Relaxed structures from a DFT study of the etch step (*N)3Si(OH) + H2O(g) → (*N)2Si(OH)2 + *NH (H2O breaking the Si-N back bond) on β-Si3N4(10-10) with 4.5 NH2 and 4.5 NH per nm²

They can include metastable forms, forms that only their symmetry keeps from distorting, and reference structures, such as a clean host or a free molecule. Many lattices were held, and may come from another functional. Learned potentials proposed many of the starting structures, and made any amorphous part.

A slab (31 H, 53 N, 2 O and 36 Si atoms), relaxed in r2SCAN+rVV10 with the first 48 atoms held:
122
Lattice="11.5584 0 0 -1.5723 11.451 0 0 0 22.5" pbc="T T F"
H 10.957 0.417 6
H 8.768 2.325 6
H 6.58 4.234 6
H 4.391 6.142 6
H 2.203 8.051 6
H 0.014 9.96 6
H 4.838 0.961 7.159
H 2.649 2.869 7.159
H 0.461 4.778 7.159
H 9.831 6.686 7.159
H 7.642 8.595 7.159
H 5.454 10.504 7.159
Si 10.872 0.317 7.477
Si 8.683 2.225 7.477
Si 6.495 4.134 7.477
Si 4.306 6.042 7.477
Si 2.118 7.951 7.477
Si -0.071 9.859 7.477
N 5.232 0.477 7.955
N 9.247 0.663 7.975
N 3.044 2.386 7.955
N 7.058 2.571 7.975
N 0.855 4.294 7.955
N 4.87 4.48 7.975
N 10.225 6.203 7.955
N 2.681 6.388 7.975
N 8.037 8.111 7.955
N 0.493 8.297 7.975
N 5.848 10.02 7.955
N 9.863 10.205 7.975
N 0.355 1.511 8.179
N 9.725 3.42 8.179
N 7.536 5.328 8.179
N 5.348 7.237 8.179
N 3.159 9.145 8.179
N 0.971 11.054 8.179
Si 1.998 1.187 8.629
Si -0.191 3.095 8.629
Si 9.18 5.003 8.629
Si 6.991 6.912 8.629
Si 4.803 8.82 8.629
Si 2.614 10.729 8.629
Si 6.138 1.516 8.997
Si 3.95 3.425 8.997
Si 1.761 5.333 8.997
Si -0.427 7.242 8.997
Si 8.943 9.15 8.997
Si 6.754 11.059 8.997
N 7.26 0.605 9.935
N 5.069 2.515 9.939
N 2.876 4.421 9.943
N 0.683 6.322 9.932
N 10.05 8.229 9.937
N 7.872 10.144 9.943
N 2.117 1.255 10.364
N -0.067 3.162 10.366
N 9.299 5.082 10.37
N 7.094 6.988 10.366
N 4.909 8.896 10.368
N 2.739 10.813 10.359
Si 3.279 0.39 11.312
Si 1.068 2.262 11.323
Si 10.423 4.158 11.319
Si 8.215 6.073 11.32
Si 6.043 7.996 11.332
Si 3.887 9.925 11.318
Si 0.807 6.435 11.647
Si 7.411 0.766 11.652
Si 5.221 2.675 11.658
Si 3.017 4.576 11.665
Si 10.144 8.346 11.655
Si 8.013 10.291 11.666
N 9.047 0.424 12.115
N 6.857 2.34 12.123
N 4.651 4.249 12.132
N 2.455 6.165 12.123
N 0.184 7.956 12.114
N 9.663 9.95 12.138
N 4.179 1.482 12.277
N 1.973 3.359 12.306
N -0.203 5.205 12.318
N 9.094 7.153 12.324
N 6.985 9.072 12.286
N 4.805 11.015 12.254
N 0.203 1.221 12.421
N 9.552 3.131 12.411
N 7.341 5.046 12.408
N 5.147 6.984 12.43
N 3.054 8.975 12.534
N 0.886 10.87 12.508
Si 10.117 1.549 12.865
Si 7.918 3.473 12.871
Si 5.711 5.397 12.874
Si 3.498 7.333 12.877
Si -0.793 11.083 12.85
H 0.265 4.67 13.041
H 2.362 2.9 13.121
H 9.569 6.634 13.057
H 0.31 8.069 13.124
H 4.347 1.172 13.228
H 7.267 8.684 13.176
H 4.8 10.847 13.25
Si 1.921 9.875 13.488
O 1.081 8.915 14.53
O 2.719 10.956 14.477
N 10.042 1.234 14.565
N 7.844 3.191 14.576
N 5.629 5.12 14.581
N 3.358 7.028 14.581
N -0.85 10.77 14.58
H 0.25 9.429 14.773
H 9.126 1.47 14.943
H 2.417 7.14 14.944
H 9.755 10.824 14.93
H 6.931 3.434 14.955
H 4.714 5.366 14.952
H 1.26 0.006 15.105
H 10.738 1.732 15.11
H 8.548 3.693 15.106
H 6.327 5.634 15.109
H 3.984 7.574 15.164
H 3.045 10.573 15.295

A slab (31 H, 53 N, 2 O and 36 Si atoms), relaxed in r2SCAN+rVV10 with the first 48 atoms held:
122
Lattice="11.5584 0 0 -1.5723 11.451 0 0 0 22.5" pbc="T T F"
H 10.957 0.417 6
H 8.768 2.325 6
H 6.58 4.234 6
H 4.391 6.142 6
H 2.203 8.051 6
H 0.014 9.96 6
H 4.838 0.961 7.159
H 2.649 2.869 7.159
H 0.461 4.778 7.159
H 9.831 6.686 7.159
H 7.642 8.595 7.159
H 5.454 10.504 7.159
Si 10.872 0.317 7.477
Si 8.683 2.225 7.477
Si 6.495 4.134 7.477
Si 4.306 6.042 7.477
Si 2.118 7.951 7.477
Si -0.071 9.859 7.477
N 5.232 0.477 7.955
N 9.247 0.663 7.975
N 3.044 2.386 7.955
N 7.058 2.571 7.975
N 0.855 4.294 7.955
N 4.87 4.48 7.975
N 10.225 6.203 7.955
N 2.681 6.388 7.975
N 8.037 8.111 7.955
N 0.493 8.297 7.975
N 5.848 10.02 7.955
N 9.863 10.205 7.975
N 0.355 1.511 8.179
N 9.725 3.42 8.179
N 7.536 5.328 8.179
N 5.348 7.237 8.179
N 3.159 9.145 8.179
N 0.971 11.054 8.179
Si 1.998 1.187 8.629
Si -0.191 3.095 8.629
Si 9.18 5.003 8.629
Si 6.991 6.912 8.629
Si 4.803 8.82 8.629
Si 2.614 10.729 8.629
Si 6.138 1.516 8.997
Si 3.95 3.425 8.997
Si 1.761 5.333 8.997
Si -0.427 7.242 8.997
Si 8.943 9.15 8.997
Si 6.754 11.059 8.997
N 7.261 0.612 9.937
N 5.069 2.511 9.934
N 2.873 4.416 9.943
N 0.684 6.322 9.94
N 10.049 8.227 9.94
N 7.871 10.142 9.943
N 2.101 1.249 10.359
N -0.075 3.16 10.362
N 9.292 5.08 10.369
N 7.093 6.99 10.363
N 4.91 8.897 10.369
N 2.749 10.829 10.365
Si 3.257 0.385 11.31
Si 1.051 2.252 11.32
Si 10.417 4.155 11.317
Si 8.206 6.067 11.318
Si 6.031 7.98 11.328
Si 3.873 9.914 11.32
Si 5.218 2.663 11.648
Si 7.399 0.757 11.658
Si 3.006 4.566 11.664
Si 0.814 6.431 11.663
Si 10.148 8.338 11.661
Si 8.011 10.28 11.666
N 9.031 0.406 12.122
N 6.848 2.331 12.126
N 4.637 4.219 12.129
N 2.465 6.15 12.138
N 0.183 7.95 12.128
N 9.652 9.938 12.144
N 4.19 1.461 12.254
N 1.964 3.343 12.299
N -0.211 5.201 12.312
N 9.075 7.156 12.319
N 6.955 9.073 12.303
N 4.827 10.972 12.323
N 0.181 1.216 12.415
N 9.537 3.123 12.398
N 7.314 5.043 12.394
N 5.134 6.965 12.415
N 3.023 8.963 12.506
N 0.868 10.881 12.51
Si 5.677 5.386 12.849
Si 10.099 1.544 12.863
Si 7.908 3.477 12.87
Si 3.491 7.351 12.915
H 5.418 10.361 12.893
Si -0.806 11.081 12.853
H 2.309 2.907 13.145
H 0.21 4.694 13.082
H 9.505 6.667 13.098
H 0.352 8.12 13.123
H 7.314 8.619 13.135
H 4.218 1.24 13.243
Si 1.969 9.933 13.5
H 3.73 11.134 13.918
O 2.891 10.956 14.393
N 5.498 5.094 14.545
N 10.012 1.237 14.561
N 7.864 3.249 14.581
N 3.394 7.282 14.629
O 1.104 9.026 14.552
N -0.881 10.779 14.581
H 4.692 4.566 14.846
H 0.252 9.517 14.773
H 9.089 1.429 14.943
H 9.721 10.802 14.924
H 7.01 3.625 14.986
H 2.603 7.757 15.05
H 1.204 0.023 15.12
H 10.693 1.735 15.123
H 8.65 3.675 15.059
H 3.522 6.385 15.07
H 5.72 5.824 15.207

A slab (31 H, 53 N, 2 O and 36 Si atoms), relaxed in r2SCAN+rVV10 with the first 48 atoms held:
122
Lattice="11.5584 0 0 -1.5723 11.451 0 0 0 22.5" pbc="T T F"
H 10.957 0.417 6
H 8.768 2.325 6
H 6.58 4.234 6
H 4.391 6.142 6
H 2.203 8.051 6
H 0.014 9.96 6
H 4.838 0.961 7.159
H 2.649 2.869 7.159
H 0.461 4.778 7.159
H 9.831 6.686 7.159
H 7.642 8.595 7.159
H 5.454 10.504 7.159
Si 10.872 0.317 7.477
Si 8.683 2.225 7.477
Si 6.495 4.134 7.477
Si 4.306 6.042 7.477
Si 2.118 7.951 7.477
Si -0.071 9.859 7.477
N 5.232 0.477 7.955
N 9.247 0.663 7.975
N 3.044 2.386 7.955
N 7.058 2.571 7.975
N 0.855 4.294 7.955
N 4.87 4.48 7.975
N 10.225 6.203 7.955
N 2.681 6.388 7.975
N 8.037 8.111 7.955
N 0.493 8.297 7.975
N 5.848 10.02 7.955
N 9.863 10.205 7.975
N 0.355 1.511 8.179
N 9.725 3.42 8.179
N 7.536 5.328 8.179
N 5.348 7.237 8.179
N 3.159 9.145 8.179
N 0.971 11.054 8.179
Si 1.998 1.187 8.629
Si -0.191 3.095 8.629
Si 9.18 5.003 8.629
Si 6.991 6.912 8.629
Si 4.803 8.82 8.629
Si 2.614 10.729 8.629
Si 6.138 1.516 8.997
Si 3.95 3.425 8.997
Si 1.761 5.333 8.997
Si -0.427 7.242 8.997
Si 8.943 9.15 8.997
Si 6.754 11.059 8.997
N 7.26 0.607 9.935
N 5.069 2.513 9.937
N 2.877 4.423 9.942
N 0.686 6.322 9.935
N 10.047 8.227 9.937
N 7.871 10.143 9.944
N 2.118 1.257 10.365
N -0.067 3.164 10.365
N 9.296 5.081 10.371
N 7.091 6.986 10.366
N 4.905 8.887 10.368
N 2.739 10.817 10.358
Si 3.275 0.388 11.313
Si 1.064 2.261 11.323
Si 10.424 4.161 11.319
Si 8.212 6.073 11.321
Si 6.039 7.991 11.334
Si 3.879 9.918 11.316
Si 7.41 0.761 11.652
Si 5.22 2.662 11.653
Si 3.01 4.577 11.663
Si 0.818 6.437 11.654
Si 10.144 8.341 11.656
Si 8.011 10.286 11.668
N 9.043 0.419 12.122
N 6.855 2.337 12.126
N 4.643 4.231 12.124
N 2.469 6.166 12.14
N 0.181 7.952 12.111
N 9.659 9.945 12.14
N 4.18 1.475 12.283
N 1.975 3.352 12.311
N -0.193 5.201 12.316
N 9.089 7.15 12.326
N 6.978 9.069 12.287
N 4.805 11.008 12.252
N 0.197 1.218 12.416
N 9.549 3.131 12.405
N 7.33 5.048 12.41
N 5.149 6.973 12.437
N 3.031 8.974 12.515
N 0.879 10.875 12.511
Si 10.115 1.549 12.863
Si 7.916 3.475 12.869
Si 5.691 5.385 12.85
Si 3.507 7.358 12.912
Si -0.799 11.081 12.852
H 0.268 4.666 13.044
H 2.422 2.848 13.069
H 9.56 6.637 13.066
H 0.316 8.077 13.119
H 4.408 1.109 13.203
H 7.255 8.681 13.179
H 4.9 10.764 13.227
Si 1.916 9.878 13.483
N 5.531 5.057 14.544
O 1.065 8.905 14.505
O 2.712 10.946 14.479
N 10.044 1.24 14.565
N 7.868 3.204 14.579
N 3.432 7.32 14.635
N -0.856 10.768 14.58
H 0.241 9.42 14.765
H 9.129 1.464 14.949
H 4.687 4.623 14.885
H 9.751 10.826 14.936
H 6.981 3.503 14.974
H 10.741 1.739 15.108
H 8.61 3.683 15.08
H 3.909 6.56 15.094
H 2.525 7.485 15.053
H 3.258 10.509 15.14
H -0.309 11.446 15.108
H 5.963 5.65 15.238

A slab (31 H, 53 N, 2 O and 36 Si atoms), relaxed in r2SCAN+rVV10 with the first 48 atoms held:
122
Lattice="11.5584 0 0 -1.5723 11.451 0 0 0 22.5" pbc="T T F"
H 10.956 0.417 6
H 8.768 2.326 6
H 6.58 4.234 6
H 4.391 6.142 6
H 2.203 8.051 6
H 0.014 9.96 6
H 4.838 0.961 7.159
H 2.649 2.87 7.159
H 0.461 4.778 7.159
H 9.831 6.686 7.159
H 7.642 8.595 7.159
H 5.454 10.504 7.159
Si 10.872 0.317 7.477
Si 8.683 2.225 7.477
Si 6.495 4.134 7.477
Si 4.306 6.042 7.477
Si 2.118 7.951 7.477
Si -0.071 9.859 7.477
N 5.232 0.477 7.956
N 9.247 0.663 7.975
N 3.044 2.386 7.956
N 7.058 2.571 7.975
N 0.855 4.294 7.956
N 4.87 4.48 7.975
N 10.225 6.203 7.956
N 2.681 6.388 7.975
N 8.037 8.111 7.956
N 0.493 8.297 7.975
N 5.848 10.02 7.956
N 9.863 10.205 7.975
N 0.355 1.511 8.179
N 9.725 3.42 8.179
N 7.536 5.328 8.179
N 5.348 7.237 8.179
N 3.159 9.145 8.179
N 0.971 11.054 8.179
Si 1.998 1.186 8.629
Si -0.19 3.095 8.629
Si 9.18 5.004 8.629
Si 6.991 6.912 8.629
Si 4.802 8.82 8.629
Si 2.614 10.729 8.629
Si 6.138 1.516 8.997
Si 3.95 3.425 8.997
Si 1.761 5.333 8.997
Si -0.427 7.242 8.997
Si 8.943 9.15 8.997
Si 6.754 11.059 8.997
N 7.26 0.605 9.94
N 5.068 2.515 9.941
N 2.878 4.424 9.943
N 0.69 6.319 9.929
N 10.044 8.229 9.934
N 7.874 10.146 9.945
N 2.118 1.255 10.367
N -0.063 3.174 10.367
N 9.304 5.091 10.365
N 7.104 6.998 10.364
N 4.913 8.902 10.365
N 2.737 10.81 10.359
Si 3.271 0.38 11.321
Si 1.069 2.266 11.328
Si 10.426 4.171 11.318
Si 8.229 6.082 11.317
Si 6.054 8.007 11.328
Si 3.898 9.937 11.318
Si 0.816 6.427 11.645
Si 7.416 0.773 11.659
Si 5.217 2.674 11.662
Si 3.024 4.582 11.664
Si 10.135 8.369 11.653
H 0.814 8.711 11.678
Si 8.031 10.307 11.669
N 9.054 0.437 12.128
N 6.857 2.35 12.123
N 4.659 4.257 12.129
N 2.466 6.179 12.12
N 0.209 7.984 12.069
N 9.686 9.974 12.128
N 4.174 1.476 12.284
N 1.973 3.374 12.298
N -0.218 5.244 12.318
N 9.131 7.157 12.306
N 6.99 9.089 12.276
N 4.803 11.027 12.267
N 0.204 1.235 12.425
N 9.553 3.15 12.407
N 7.352 5.066 12.41
N 5.157 6.996 12.426
N 3.051 8.986 12.52
N 0.884 10.817 12.49
Si 10.124 1.571 12.873
Si 7.919 3.487 12.871
Si 5.718 5.407 12.873
Si 3.513 7.345 12.885
Si -0.784 11.113 12.916
H 0.198 4.748 13.098
H 4.394 1.127 13.211
H 2.293 2.957 13.165
H 9.429 6.756 13.186
H 7.116 8.817 13.241
H 4.822 10.838 13.261
Si 1.923 9.854 13.52
H 0.512 8.295 13.81
O 1.04 8.831 14.452
N 10.051 1.307 14.577
N 7.838 3.206 14.574
N 5.634 5.129 14.578
N 3.397 7.045 14.587
O 2.768 10.794 14.576
N -0.813 11.016 14.634
H 4.721 5.387 14.949
H 9.136 1.524 14.963
H 6.924 3.445 14.952
H 2.465 7.193 14.958
H -0.452 10.155 15.026
H 9.843 11.251 15.034
H 10.755 1.807 15.109
H 8.543 3.696 15.114
H 6.337 5.631 15.11
H 4.029 7.615 15.142
H 2.204 11.225 15.229
